Relaxed crystal structures

La2CTe (R-3m), relaxed in r2SCAN+rVV10:
{"group": "R-3m", "cell": {"a": 4.1, "c": 22.175}, "sites": [["La", "6c", 0, 0, 0.2685], ["C", "3a", 0, 0, 0], ["Te", "3b", 0, 0, 0.5]]}

La2GeTe (R-3m), relaxed in r2SCAN+rVV10:
{"group": "R-3m", "cell": {"a": 4.484, "c": 22.432}, "sites": [["La", "6c", 0, 0, 0.2586], ["Ge", "3a", 0, 0, 0], ["Te", "3b", 0, 0, 0.5]]}

Cs2TeSe (Imm2), relaxed in r2SCAN+rVV10:
{"group": "Imm2", "cell": {"a": 5.552, "b": 9.947, "c": 7.587}, "sites": [["Cs", "4d", 0, 0.2817, 0], ["Se", "2a", 0, 0, 0.3305], ["Te", "2a", 0, 0, 0.6702]]}

K2TeSe (P3m1), relaxed in r2SCAN+rVV10:
{"group": "P3m1", "cell": {"a": 5.336, "c": 6.09}, "sites": [["Se", "1a", 0, 0, 0], ["Te", "1a", 0, 0, 0.4314], ["K", "1b", "1/3", "2/3", 0.1878], ["K", "1c", "2/3", "1/3", 0.7335]]}

Mg2TeSe (R-3m), relaxed in r2SCAN:
{"group": "R-3m", "cell": {"a": 4.042, "c": 19.818}, "sites": [["Mg", "6c", 0, 0, 0.2555], ["Se", "3a", 0, 0, 0], ["Te", "3b", 0, 0, 0.5]]}
